Relaxed structures from a DFT study of Sn on Mo's site in free-standing monolayer 2H-MoSe2

They can include metastable forms and reference structures, such as a clean host or a free molecule. Learned potentials proposed many of the starting structures, and made any amorphous part.

A slab (Mo35Se72Sn, charge +2, net moment 2 μB), relaxed in r2SCAN+rVV10:
108
Lattice="19.822 0 0 -9.911 17.1663 0 0 0 19" pbc="T T F"
Se 6.624 1.915 7.839
Se 9.911 1.913 7.834
Se 13.209 1.915 7.839
Se -0.002 2.106 7.831
Se 4.969 4.78 7.839
Se 8.264 4.773 7.839
Se 11.561 4.771 7.843
Se 14.858 4.771 7.839
Se -1.668 4.86 7.804
Se 1.677 4.852 7.813
Se -3.312 7.645 7.841
Se 3.313 7.649 7.836
Se 6.613 7.627 7.837
Se 9.911 7.625 7.839
Se 13.211 7.628 7.834
Se 0.001 7.657 7.843
Se -4.946 10.477 7.837
Se -1.649 10.496 7.834
Se 1.648 10.494 7.836
Se 4.944 10.474 7.836
Se 8.257 10.475 7.838
Se 11.566 10.475 7.839
Se -6.556 13.3 7.816
Se -3.285 13.342 7.843
Se -0.002 13.348 7.834
Se 3.28 13.338 7.843
Se 6.549 13.29 7.813
Se -8.117 16.133 7.827
Se 8.087 16.118 7.829
Se -4.883 16.195 7.816
Se -1.634 16.213 7.837
Se 1.635 16.214 7.841
Se 4.868 16.182 7.804
Se 3.314 1.918 7.856
Se 16.536 1.899 7.86
Se 9.909 13.338 7.855
Mo 6.633 -0.002 9.5
Mo 9.911 0.012 9.5
Mo 13.2 -0.001 9.5
Sn 19.815 0.005 9.497
Mo 4.979 2.875 9.5
Mo 8.271 2.865 9.5
Mo 11.559 2.858 9.5
Mo 14.86 2.865 9.5
Mo -1.697 3.033 9.501
Mo 1.713 3.01 9.5
Mo -3.309 5.736 9.5
Mo -0.001 5.748 9.5
Mo 6.613 5.728 9.5
Mo 9.911 5.723 9.5
Mo 13.217 5.729 9.5
Mo 3.317 5.752 9.5
Mo -1.656 8.6 9.5
Mo 1.659 8.596 9.5
Mo 4.962 8.58 9.5
Mo 8.258 8.577 9.5
Mo 11.566 8.573 9.5
Mo 14.857 8.579 9.5
Mo -6.592 11.425 9.5
Mo -3.296 11.434 9.5
Mo -0.001 11.446 9.5
Mo 3.297 11.434 9.5
Mo 6.588 11.419 9.5
Mo 9.911 11.419 9.5
Mo -8.173 14.197 9.5
Mo 8.163 14.181 9.499
Mo -4.936 14.295 9.5
Mo -1.639 14.305 9.5
Mo 1.637 14.302 9.5
Mo 4.933 14.295 9.5
Mo -6.468 17.147 9.5
Mo 6.437 17.121 9.499
Se 3.314 1.918 11.144
Se 16.536 1.898 11.139
Se 9.908 13.338 11.144
Se 6.624 1.915 11.161
Se 9.912 1.913 11.166
Se 13.209 1.915 11.161
Se -0.002 2.104 11.168
Se 4.969 4.779 11.162
Se 8.265 4.773 11.161
Se 11.561 4.771 11.157
Se 14.858 4.771 11.161
Se -1.668 4.86 11.196
Se 1.676 4.851 11.187
Se -3.312 7.645 11.16
Se 3.313 7.649 11.165
Se 6.614 7.627 11.164
Se 9.911 7.625 11.161
Se 13.211 7.628 11.166
Se 0.001 7.657 11.157
Se -4.946 10.477 11.163
Se -1.649 10.496 11.166
Se 1.648 10.494 11.164
Se 4.944 10.474 11.165
Se 8.257 10.475 11.162
Se 11.566 10.475 11.161
Se -6.556 13.301 11.184
Se -3.285 13.342 11.157
Se -0.002 13.348 11.166
Se 3.281 13.338 11.157
Se 6.549 13.291 11.186
Se -8.119 16.134 11.171
Se 8.089 16.119 11.167
Se -4.883 16.195 11.184
Se -1.634 16.213 11.163
Se 1.636 16.214 11.16
Se 4.869 16.183 11.195

A slab (Mo35Se72Sn, net moment 2 μB), relaxed in r2SCAN+rVV10:
108
Lattice="19.822 0 0 -9.911 17.1663 0 0 0 19" pbc="T T F"
Se 3.344 1.93 7.845
Se 6.633 1.912 7.844
Se 9.918 1.911 7.839
Se 13.21 1.908 7.841
Se 0.011 2.07 7.828
Se -1.661 4.844 7.813
Se 1.68 4.827 7.827
Se 4.973 4.787 7.844
Se 8.27 4.774 7.841
Se 11.567 4.771 7.843
Se 14.865 4.771 7.842
Se -3.306 7.645 7.839
Se 3.311 7.648 7.834
Se 6.614 7.633 7.84
Se 9.916 7.631 7.843
Se 13.216 7.63 7.838
Se 0.005 7.65 7.843
Se -4.943 10.48 7.839
Se -1.648 10.492 7.835
Se 1.645 10.491 7.836
Se 4.94 10.474 7.837
Se 8.258 10.486 7.842
Se 11.565 10.487 7.842
Se -6.546 13.306 7.813
Se -3.283 13.345 7.843
Se -0.003 13.344 7.836
Se 3.274 13.333 7.842
Se 6.536 13.289 7.812
Se -8.112 16.14 7.828
Se 8.092 16.116 7.84
Se -4.89 16.207 7.827
Se -1.631 16.208 7.834
Se 1.63 16.206 7.837
Se 4.866 16.181 7.812
Se 16.531 1.9 7.87
Se 9.911 13.366 7.87
Sn 0.034 0.019 9.501
Mo 3.435 0.026 9.499
Mo 9.911 0.001 9.499
Mo 4.987 2.879 9.499
Mo 8.277 2.868 9.499
Mo 11.565 2.861 9.499
Mo 14.856 2.866 9.5
Mo -1.676 3.007 9.5
Mo 1.741 2.961 9.5
Mo -3.305 5.745 9.499
Mo 0.003 5.748 9.499
Mo 6.623 5.733 9.499
Mo 9.918 5.725 9.499
Mo 13.218 5.728 9.499
Mo 3.316 5.762 9.499
Mo -4.956 8.582 9.499
Mo -1.651 8.596 9.499
Mo 1.659 8.595 9.499
Mo 4.957 8.582 9.499
Mo 8.261 8.585 9.499
Mo 11.57 8.583 9.499
Mo -6.587 11.431 9.499
Mo -3.292 11.437 9.499
Mo -0.002 11.442 9.499
Mo 3.29 11.431 9.499
Mo 6.582 11.42 9.5
Mo 9.911 11.432 9.5
Mo -8.145 14.211 9.5
Mo 8.134 14.189 9.501
Mo -4.932 14.294 9.499
Mo -1.637 14.304 9.499
Mo 1.634 14.299 9.499
Mo 4.918 14.283 9.5
Mo 6.444 17.116 9.5
Mo -3.262 17.156 9.499
Mo 3.271 17.155 9.5
Se 16.531 1.9 11.13
Se 9.911 13.366 11.13
Se 3.344 1.93 11.153
Se 6.633 1.912 11.154
Se 9.918 1.911 11.159
Se 13.21 1.908 11.158
Se 0.011 2.072 11.173
Se -1.661 4.845 11.186
Se 1.681 4.828 11.171
Se 4.973 4.788 11.155
Se 8.27 4.774 11.157
Se 11.567 4.771 11.155
Se 14.865 4.772 11.157
Se -3.306 7.645 11.159
Se 3.31 7.648 11.165
Se 6.614 7.633 11.159
Se 9.916 7.631 11.156
Se 13.216 7.63 11.16
Se 0.005 7.65 11.155
Se -4.943 10.48 11.159
Se -1.648 10.492 11.162
Se 1.645 10.491 11.162
Se 4.94 10.473 11.162
Se 8.258 10.485 11.158
Se 11.566 10.487 11.157
Se -6.545 13.305 11.186
Se -3.283 13.344 11.155
Se -0.003 13.344 11.162
Se 3.273 13.333 11.158
Se 6.535 13.289 11.188
Se -8.111 16.14 11.173
Se 8.092 16.116 11.161
Se -4.889 16.207 11.171
Se -1.632 16.208 11.164
Se 1.629 16.206 11.162
Se 4.866 16.181 11.188

A slab (Mo35Se72Sn), relaxed in r2SCAN+rVV10:
108
Lattice="19.822 0 0 -9.911 17.1663 0 0 0 19" pbc="T T F"
Se 6.613 1.905 7.846
Se 9.911 1.907 7.842
Se 13.199 1.904 7.843
Se 0.017 2.099 7.837
Se -1.665 4.839 7.819
Se 4.957 4.771 7.846
Se 8.26 4.767 7.845
Se 11.561 4.769 7.845
Se 14.86 4.773 7.849
Se 1.67 4.874 7.8
Se -3.309 7.646 7.838
Se 6.609 7.627 7.841
Se 9.912 7.625 7.844
Se 13.213 7.627 7.84
Se -0.002 7.66 7.845
Se 3.311 7.656 7.838
Se -4.942 10.476 7.838
Se -1.646 10.492 7.837
Se 1.648 10.497 7.837
Se 4.942 10.481 7.837
Se 8.25 10.476 7.843
Se 11.567 10.479 7.848
Se -6.555 13.304 7.822
Se -3.277 13.332 7.846
Se 0.005 13.343 7.837
Se 3.287 13.34 7.843
Se 6.565 13.303 7.83
Se -8.084 16.132 7.835
Se -4.854 16.174 7.802
Se -1.625 16.203 7.839
Se 1.636 16.203 7.838
Se 4.889 16.196 7.829
Se 3.281 1.894 7.883
Se 16.507 1.921 7.856
Se 9.918 13.329 7.853
Se 8.137 16.145 7.851
Sn 0.026 0.009 9.5
Mo 4.962 2.863 9.5
Mo 8.262 2.858 9.501
Mo 11.557 2.861 9.502
Mo 14.846 2.861 9.502
Mo -1.73 2.993 9.501
Mo 1.683 3.06 9.5
Mo 6.608 5.724 9.5
Mo 9.91 5.72 9.501
Mo 13.211 5.728 9.501
Mo -3.303 5.754 9.501
Mo 0.008 5.755 9.5
Mo 3.304 5.759 9.5
Mo -1.658 8.599 9.501
Mo 1.657 8.603 9.5
Mo 4.958 8.587 9.5
Mo 8.258 8.575 9.501
Mo 11.567 8.574 9.501
Mo 14.865 8.581 9.501
Mo -6.578 11.425 9.501
Mo -3.292 11.429 9.501
Mo 0.001 11.443 9.501
Mo 3.294 11.436 9.501
Mo 6.582 11.418 9.501
Mo 9.903 11.423 9.501
Mo 8.2 14.207 9.502
Mo 11.629 14.172 9.501
Mo -4.921 14.293 9.501
Mo -1.631 14.296 9.501
Mo 1.642 14.298 9.502
Mo 4.93 14.29 9.503
Mo -6.423 17.091 9.501
Mo -3.27 17.147 9.501
Mo 0.004 17.164 9.502
Mo 3.269 17.155 9.503
Mo 6.489 17.153 9.503
Se 3.282 1.894 11.117
Se 16.508 1.921 11.148
Se 6.612 1.905 11.155
Se 9.91 1.908 11.161
Se 13.198 1.905 11.162
Se 0.018 2.099 11.163
Se -1.664 4.84 11.183
Se 4.957 4.771 11.154
Se 8.259 4.767 11.157
Se 11.561 4.769 11.158
Se 14.861 4.774 11.155
Se 1.671 4.874 11.2
Se -3.309 7.647 11.164
Se 6.609 7.627 11.16
Se 9.912 7.625 11.158
Se 13.213 7.627 11.162
Se -0.002 7.66 11.155
Se 3.311 7.655 11.162
Se -4.942 10.476 11.164
Se -1.646 10.492 11.165
Se 1.648 10.496 11.165
Se 4.942 10.48 11.165
Se 8.25 10.475 11.16
Se 11.567 10.479 11.154
Se -6.555 13.304 11.18
Se -3.277 13.332 11.157
Se 0.004 13.342 11.166
Se 3.287 13.339 11.161
Se 6.565 13.302 11.174
Se 9.918 13.329 11.151
Se -8.084 16.133 11.166
Se 8.139 16.145 11.153
Se -4.854 16.174 11.199
Se -1.626 16.203 11.163
Se 1.636 16.203 11.166
Se 4.889 16.196 11.177

A slab (Mo35Se72Sn, net moment 4 μB), relaxed in r2SCAN+rVV10:
108
Lattice="19.822 0 0 -9.911 17.1663 0 0 0 19" pbc="T T F"
Se 6.615 1.909 7.843
Se 9.913 1.911 7.84
Se 13.211 1.909 7.843
Se 0.001 2.093 7.834
Se 4.961 4.774 7.843
Se 8.263 4.77 7.844
Se 11.564 4.77 7.844
Se 14.865 4.773 7.843
Se -1.666 4.873 7.801
Se 1.669 4.87 7.804
Se 6.612 7.628 7.84
Se 9.913 7.629 7.844
Se 13.214 7.628 7.84
Se -3.309 7.652 7.839
Se 0.002 7.669 7.841
Se 3.312 7.651 7.839
Se -4.939 10.474 7.839
Se -1.644 10.495 7.835
Se 1.647 10.495 7.835
Se 4.942 10.474 7.839
Se 8.259 10.485 7.843
Se 11.567 10.486 7.843
Se -6.524 13.287 7.802
Se -3.268 13.333 7.842
Se 0.001 13.345 7.835
Se 3.271 13.332 7.841
Se 6.528 13.287 7.803
Se -8.097 16.12 7.834
Se 8.101 16.121 7.834
Se -4.858 16.176 7.804
Se -1.629 16.209 7.839
Se 1.631 16.208 7.839
Se 4.86 16.175 7.802
Se 3.289 1.899 7.882
Se 16.538 1.897 7.883
Se 9.912 13.372 7.883
Sn 0.002 0.001 9.499
Mo 9.912 0.004 9.5
Mo 4.973 2.871 9.5
Mo 8.265 2.86 9.5
Mo 11.56 2.86 9.5
Mo 14.853 2.871 9.5
Mo 1.678 3.049 9.5
Mo -1.674 3.055 9.5
Mo 6.611 5.727 9.5
Mo 9.913 5.723 9.5
Mo 13.216 5.727 9.5
Mo -3.306 5.756 9.5
Mo 0.002 5.773 9.5
Mo 3.31 5.756 9.5
Mo -4.957 8.582 9.5
Mo -1.654 8.603 9.5
Mo 1.657 8.603 9.5
Mo 4.96 8.581 9.5
Mo 8.258 8.58 9.5
Mo 11.568 8.581 9.5
Mo -6.579 11.424 9.501
Mo -3.287 11.432 9.501
Mo 0.001 11.445 9.5
Mo 3.29 11.431 9.5
Mo 6.582 11.424 9.5
Mo 9.913 11.426 9.5
Mo -8.103 14.189 9.5
Mo 8.107 14.19 9.5
Mo -4.911 14.281 9.501
Mo -1.632 14.299 9.5
Mo 1.634 14.299 9.5
Mo 4.913 14.28 9.5
Mo -6.431 17.094 9.5
Mo 6.431 17.09 9.5
Mo -3.271 17.154 9.5
Mo 3.274 17.153 9.5
Se 3.289 1.899 11.119
Se 16.538 1.897 11.116
Se 9.912 13.372 11.117
Se 6.615 1.909 11.157
Se 9.913 1.911 11.161
Se 13.211 1.909 11.157
Se 0.001 2.093 11.166
Se 4.961 4.774 11.157
Se 8.262 4.77 11.157
Se 11.564 4.77 11.156
Se 14.865 4.773 11.157
Se -1.666 4.872 11.199
Se 1.669 4.87 11.196
Se 6.612 7.628 11.161
Se 9.913 7.629 11.157
Se 13.214 7.628 11.161
Se -3.309 7.652 11.162
Se 0.002 7.669 11.159
Se 3.312 7.651 11.161
Se -4.939 10.474 11.162
Se -1.644 10.495 11.165
Se 1.647 10.495 11.165
Se 4.942 10.474 11.161
Se 8.259 10.485 11.157
Se 11.567 10.486 11.157
Se -6.525 13.287 11.199
Se -3.268 13.333 11.159
Se 0.001 13.345 11.165
Se 3.271 13.332 11.159
Se 6.528 13.287 11.197
Se -8.098 16.12 11.166
Se 8.101 16.121 11.165
Se -4.859 16.176 11.197
Se -1.628 16.209 11.162
Se 1.631 16.208 11.161
Se 4.86 16.175 11.198

A slab (Mo35Se72Sn, charge +1, net moment 3 μB), relaxed in r2SCAN+rVV10:
108
Lattice="19.822 0 0 -9.911 17.1663 0 0 0 19" pbc="T T F"
Se 6.617 1.91 7.84
Se 9.908 1.909 7.838
Se 13.199 1.91 7.84
Se -0.003 2.084 7.828
Se -1.675 4.845 7.814
Se 1.669 4.844 7.815
Se 4.963 4.775 7.841
Se 8.26 4.768 7.842
Se 11.556 4.768 7.842
Se 14.853 4.775 7.84
Se -3.314 7.644 7.838
Se 3.308 7.644 7.838
Se 6.608 7.625 7.838
Se 9.908 7.623 7.842
Se 13.208 7.625 7.838
Se -0.003 7.652 7.844
Se -4.948 10.473 7.838
Se -1.651 10.491 7.837
Se 1.645 10.49 7.837
Se 4.941 10.473 7.838
Se 8.254 10.475 7.841
Se 11.562 10.475 7.841
Se -6.553 13.293 7.815
Se -3.286 13.337 7.843
Se -0.003 13.345 7.837
Se 3.279 13.337 7.843
Se 6.547 13.293 7.815
Se -8.107 16.121 7.828
Se 8.101 16.121 7.827
Se -4.881 16.188 7.814
Se -1.637 16.208 7.838
Se 1.63 16.208 7.838
Se 4.875 16.188 7.814
Se 3.307 1.909 7.861
Se 16.51 1.908 7.861
Se 9.908 13.342 7.861
Mo 9.908 0.003 9.5
Mo 4.972 2.87 9.5
Mo 8.263 2.86 9.5
Mo 11.553 2.86 9.5
Mo 14.844 2.87 9.5
Mo -1.704 3.002 9.5
Mo 1.698 3.002 9.5
Mo -3.316 5.746 9.5
Mo -0.003 5.746 9.5
Mo 3.31 5.746 9.5
Mo 6.609 5.725 9.5
Mo 9.908 5.72 9.5
Mo 13.207 5.725 9.5
Mo -1.659 8.593 9.5
Mo 1.653 8.593 9.5
Mo 4.957 8.578 9.501
Mo 8.254 8.574 9.5
Mo 11.562 8.574 9.5
Mo 14.858 8.578 9.5
Mo -6.592 11.421 9.5
Mo -3.298 11.432 9.5
Mo -0.003 11.442 9.5
Mo 3.292 11.432 9.5
Mo 6.586 11.421 9.5
Mo 9.908 11.419 9.5
Mo -8.163 14.189 9.5
Mo 8.157 14.189 9.5
Mo -4.936 14.29 9.5
Mo -1.642 14.301 9.5
Mo 1.636 14.301 9.5
Mo 4.929 14.29 9.5
Mo -6.462 17.135 9.5
Mo 6.455 17.135 9.5
Mo -3.279 17.159 9.5
Mo 3.273 17.159 9.5
Sn 9.908 17.164 9.497
Se 3.307 1.908 11.139
Se 16.51 1.908 11.139
Se 9.908 13.343 11.14
Se 6.617 1.91 11.16
Se 9.908 1.909 11.162
Se 13.199 1.91 11.16
Se -0.003 2.082 11.171
Se -1.675 4.844 11.186
Se 1.668 4.844 11.186
Se 4.963 4.775 11.16
Se 8.26 4.768 11.159
Se 11.556 4.768 11.159
Se 14.853 4.775 11.16
Se -3.314 7.644 11.162
Se 3.308 7.644 11.163
Se 6.608 7.625 11.163
Se 9.908 7.623 11.159
Se 13.208 7.625 11.163
Se -0.003 7.652 11.157
Se -4.948 10.474 11.162
Se -1.651 10.491 11.164
Se 1.645 10.491 11.164
Se 4.942 10.473 11.163
Se 8.254 10.475 11.16
Se 11.562 10.475 11.16
Se -6.553 13.294 11.185
Se -3.285 13.337 11.156
Se -0.003 13.345 11.163
Se 3.279 13.337 11.157
Se 6.547 13.294 11.185
Se -8.108 16.122 11.171
Se 8.102 16.122 11.17
Se -4.881 16.189 11.185
Se -1.637 16.208 11.162
Se 1.63 16.208 11.162
Se 4.875 16.189 11.186

A slab (Mo35Se72Sn, charge +1, net moment 1 μB), relaxed in r2SCAN+rVV10:
108
Lattice="19.822 0 0 -9.911 17.1663 0 0 0 19" pbc="T T F"
Se 6.619 1.912 7.841
Se 9.91 1.912 7.838
Se 13.202 1.912 7.841
Se -0.001 2.088 7.829
Se -1.672 4.848 7.816
Se 1.671 4.848 7.816
Se 4.965 4.778 7.841
Se 8.262 4.77 7.842
Se 11.559 4.77 7.842
Se 14.856 4.778 7.841
Se -3.311 7.648 7.838
Se 3.31 7.647 7.838
Se 6.61 7.627 7.838
Se 9.91 7.625 7.842
Se 13.21 7.627 7.838
Se -0.001 7.655 7.843
Se -4.945 10.476 7.838
Se -1.648 10.494 7.837
Se 1.647 10.494 7.837
Se 4.943 10.476 7.838
Se 8.256 10.476 7.841
Se 11.565 10.476 7.841
Se -6.55 13.295 7.815
Se -3.283 13.34 7.844
Se -0.001 13.348 7.837
Se 3.282 13.34 7.844
Se 6.549 13.295 7.815
Se -8.107 16.123 7.83
Se 8.106 16.123 7.829
Se -4.88 16.19 7.814
Se -1.634 16.211 7.838
Se 1.633 16.211 7.838
Se 4.878 16.19 7.814
Se 3.309 1.911 7.861
Se 16.512 1.911 7.861
Se 9.91 13.343 7.86
Sn 0 0.002 9.499
Mo 9.91 0.006 9.5
Mo 4.974 2.873 9.5
Mo 8.265 2.862 9.5
Mo 11.555 2.862 9.5
Mo 14.847 2.873 9.5
Mo -1.702 3.005 9.5
Mo 1.7 3.005 9.5
Mo 6.611 5.727 9.5
Mo 9.91 5.722 9.5
Mo 13.21 5.727 9.5
Mo -3.314 5.75 9.5
Mo -0.001 5.751 9.5
Mo 3.313 5.75 9.501
Mo -1.657 8.597 9.5
Mo 1.656 8.597 9.5
Mo 4.96 8.581 9.501
Mo 8.256 8.576 9.501
Mo 11.565 8.576 9.5
Mo 14.861 8.581 9.5
Mo -6.589 11.422 9.5
Mo -3.296 11.434 9.5
Mo -0.001 11.445 9.5
Mo 3.295 11.434 9.5
Mo 6.588 11.422 9.501
Mo 9.91 11.422 9.5
Mo -8.162 14.188 9.5
Mo 8.161 14.188 9.5
Mo -4.934 14.292 9.5
Mo -1.639 14.304 9.5
Mo 1.638 14.303 9.5
Mo 4.933 14.292 9.5
Mo -6.458 17.139 9.5
Mo 6.457 17.139 9.5
Mo -3.277 17.161 9.5
Mo 3.276 17.161 9.5
Se 3.309 1.911 11.14
Se 16.512 1.911 11.14
Se 9.91 13.343 11.14
Se 6.619 1.912 11.16
Se 9.91 1.911 11.162
Se 13.201 1.912 11.16
Se -0.001 2.087 11.171
Se -1.672 4.848 11.185
Se 1.671 4.847 11.185
Se 4.965 4.777 11.16
Se 8.262 4.77 11.159
Se 11.559 4.77 11.159
Se 14.855 4.778 11.16
Se -3.312 7.648 11.163
Se 3.31 7.647 11.163
Se 6.61 7.627 11.163
Se 9.91 7.625 11.159
Se 13.21 7.627 11.163
Se -0.001 7.655 11.158
Se -4.945 10.476 11.163
Se -1.648 10.494 11.164
Se 1.647 10.494 11.164
Se 4.943 10.476 11.163
Se 8.256 10.476 11.16
Se 11.565 10.476 11.16
Se -6.55 13.295 11.186
Se -3.283 13.34 11.156
Se -0.001 13.348 11.163
Se 3.282 13.34 11.157
Se 6.549 13.296 11.186
Se -8.108 16.123 11.17
Se 8.107 16.124 11.17
Se -4.88 16.19 11.186
Se -1.634 16.211 11.162
Se 1.633 16.211 11.162
Se 4.879 16.191 11.186

A slab (Mo35Se72Sn, charge +1, net moment 3 μB), relaxed in HSE06:
108
Lattice="19.6876 0 0 -9.8438 17.05 0 0 0 19" pbc="T T F"
Se 6.578 1.898 7.847
Se 9.844 1.897 7.845
Se 13.111 1.897 7.848
Se 0.001 2.078 7.836
Se 4.934 4.746 7.847
Se 8.208 4.737 7.848
Se 11.482 4.737 7.849
Se 14.756 4.745 7.848
Se -1.66 4.816 7.819
Se 1.661 4.815 7.82
Se -3.288 7.595 7.844
Se 3.289 7.595 7.844
Se 6.566 7.575 7.845
Se 9.844 7.572 7.848
Se 13.122 7.575 7.845
Se -4.91 10.404 7.844
Se -1.636 10.421 7.843
Se 1.636 10.421 7.843
Se 4.91 10.403 7.844
Se 8.2 10.403 7.847
Se 11.488 10.404 7.847
Se -6.504 13.203 7.82
Se 6.503 13.202 7.82
Se 0 13.255 7.844
Se -8.044 16.009 7.836
Se 8.043 16.009 7.835
Se -4.843 16.079 7.82
Se -1.621 16.099 7.845
Se 1.621 16.099 7.845
Se 4.842 16.079 7.82
Se 3.292 1.899 7.869
Se 16.399 1.898 7.87
Se 0.001 7.602 7.85
Se -3.26 13.248 7.851
Se 3.26 13.248 7.85
Se 9.843 13.249 7.869
Sn 0 -0.001 9.498
Mo 9.844 0.004 9.5
Mo 8.211 2.842 9.5
Mo 11.478 2.841 9.5
Mo 4.946 2.854 9.5
Mo 14.744 2.854 9.5
Mo -1.69 2.99 9.5
Mo 1.693 2.988 9.5
Mo -3.289 5.712 9.5
Mo 0.001 5.709 9.5
Mo 3.291 5.711 9.5
Mo 6.568 5.688 9.5
Mo 9.845 5.682 9.5
Mo 13.121 5.689 9.5
Mo -1.645 8.537 9.5
Mo 1.645 8.537 9.5
Mo 4.926 8.522 9.5
Mo 8.201 8.517 9.5
Mo 11.488 8.517 9.5
Mo 14.762 8.522 9.5
Mo -6.542 11.344 9.5
Mo 6.542 11.344 9.5
Mo 9.843 11.339 9.5
Mo -3.272 11.355 9.5
Mo 0 11.366 9.5
Mo 3.272 11.355 9.5
Mo -8.102 14.089 9.5
Mo 8.1 14.089 9.5
Mo -4.899 14.194 9.5
Mo -1.627 14.205 9.5
Mo 1.627 14.205 9.5
Mo 4.899 14.194 9.5
Mo -6.409 17.02 9.5
Mo -3.252 17.042 9.5
Mo 3.252 17.042 9.5
Mo 6.409 17.018 9.5
Se 3.292 1.899 11.131
Se 16.399 1.898 11.13
Se 0.001 7.602 11.149
Se -3.26 13.248 11.149
Se 3.26 13.248 11.15
Se 9.843 13.249 11.131
Se 6.578 1.898 11.152
Se 9.844 1.897 11.155
Se 13.111 1.897 11.153
Se 0.001 2.077 11.163
Se 4.933 4.746 11.152
Se 8.208 4.737 11.151
Se 11.482 4.737 11.151
Se 14.756 4.746 11.152
Se -1.66 4.816 11.18
Se 1.661 4.815 11.18
Se -3.288 7.595 11.155
Se 3.289 7.595 11.155
Se 6.566 7.575 11.155
Se 9.844 7.573 11.151
Se 13.122 7.575 11.155
Se -4.91 10.403 11.155
Se -1.636 10.421 11.156
Se 1.636 10.421 11.156
Se 4.91 10.403 11.155
Se 8.199 10.403 11.152
Se 11.488 10.404 11.152
Se -6.504 13.203 11.18
Se 6.504 13.203 11.18
Se 0 13.255 11.156
Se -8.045 16.01 11.162
Se 8.044 16.009 11.163
Se -4.843 16.08 11.18
Se -1.621 16.099 11.156
Se 1.621 16.099 11.156
Se 4.843 16.079 11.181

A slab (Mo35Se72Sn, charge +1, net moment 1 μB), relaxed in HSE06:
108
Lattice="19.6876 0 0 -9.8438 17.05 0 0 0 19" pbc="T T F"
Se 6.576 1.898 7.848
Se 9.843 1.898 7.845
Se 13.11 1.899 7.848
Se -0.001 2.08 7.837
Se 4.931 4.747 7.848
Se 8.206 4.738 7.848
Se 11.48 4.738 7.849
Se 14.754 4.747 7.848
Se -1.662 4.818 7.82
Se 1.66 4.818 7.82
Se -3.289 7.597 7.844
Se 3.287 7.597 7.844
Se 6.565 7.576 7.845
Se 9.843 7.573 7.848
Se 13.121 7.576 7.845
Se -4.91 10.404 7.844
Se -1.637 10.423 7.843
Se 1.636 10.423 7.843
Se 4.908 10.404 7.844
Se 8.198 10.404 7.848
Se 11.488 10.404 7.848
Se -6.503 13.203 7.82
Se 6.502 13.204 7.82
Se -0.001 13.257 7.843
Se -8.047 16.01 7.837
Se 8.046 16.012 7.838
Se -4.844 16.08 7.82
Se -1.622 16.1 7.844
Se 1.621 16.1 7.845
Se 4.842 16.08 7.82
Se 3.289 1.899 7.87
Se 16.396 1.9 7.87
Se -0.001 7.604 7.85
Se -3.26 13.249 7.851
Se 3.259 13.249 7.851
Se 9.843 13.249 7.869
Sn 0 0.003 9.5
Mo 9.843 0.005 9.5
Mo 8.21 2.843 9.5
Mo 11.476 2.843 9.5
Mo 4.943 2.855 9.5
Mo 14.742 2.855 9.5
Mo -1.693 2.991 9.5
Mo 1.69 2.991 9.5
Mo -3.291 5.714 9.5
Mo -0.001 5.712 9.5
Mo 3.289 5.714 9.5
Mo 6.566 5.689 9.5
Mo 9.843 5.683 9.5
Mo 13.119 5.689 9.5
Mo -1.646 8.539 9.5
Mo 1.644 8.539 9.5
Mo 4.925 8.523 9.5
Mo 8.199 8.518 9.5
Mo 11.486 8.517 9.5
Mo 14.761 8.523 9.5
Mo -6.542 11.344 9.5
Mo 6.54 11.344 9.5
Mo 9.843 11.34 9.5
Mo -3.273 11.356 9.5
Mo -0.001 11.368 9.5
Mo 3.272 11.357 9.5
Mo -8.102 14.087 9.5
Mo 8.101 14.088 9.5
Mo -4.9 14.195 9.5
Mo -1.628 14.206 9.5
Mo 1.627 14.206 9.5
Mo 4.899 14.195 9.5
Mo -6.409 17.02 9.5
Mo -3.253 17.043 9.5
Mo 3.251 17.043 9.5
Mo 6.407 17.022 9.5
Se 3.289 1.899 11.13
Se 16.396 1.9 11.131
Se -0.001 7.604 11.15
Se -3.26 13.249 11.149
Se 3.259 13.249 11.149
Se 9.843 13.249 11.131
Se 6.576 1.899 11.152
Se 9.843 1.898 11.155
Se 13.11 1.899 11.153
Se -0.001 2.08 11.163
Se 4.931 4.747 11.152
Se 8.206 4.738 11.151
Se 11.48 4.738 11.152
Se 14.754 4.747 11.153
Se -1.662 4.818 11.18
Se 1.66 4.818 11.18
Se -3.289 7.597 11.156
Se 3.287 7.597 11.156
Se 6.565 7.576 11.155
Se 9.843 7.573 11.152
Se 13.121 7.576 11.155
Se -4.91 10.404 11.156
Se -1.637 10.423 11.157
Se 1.636 10.423 11.157
Se 4.908 10.404 11.156
Se 8.198 10.404 11.152
Se 11.488 10.404 11.152
Se -6.504 13.203 11.18
Se 6.502 13.204 11.18
Se -0.001 13.257 11.157
Se -8.047 16.011 11.163
Se 8.046 16.012 11.162
Se -4.844 16.08 11.18
Se -1.622 16.1 11.156
Se 1.621 16.1 11.156
Se 4.843 16.08 11.18
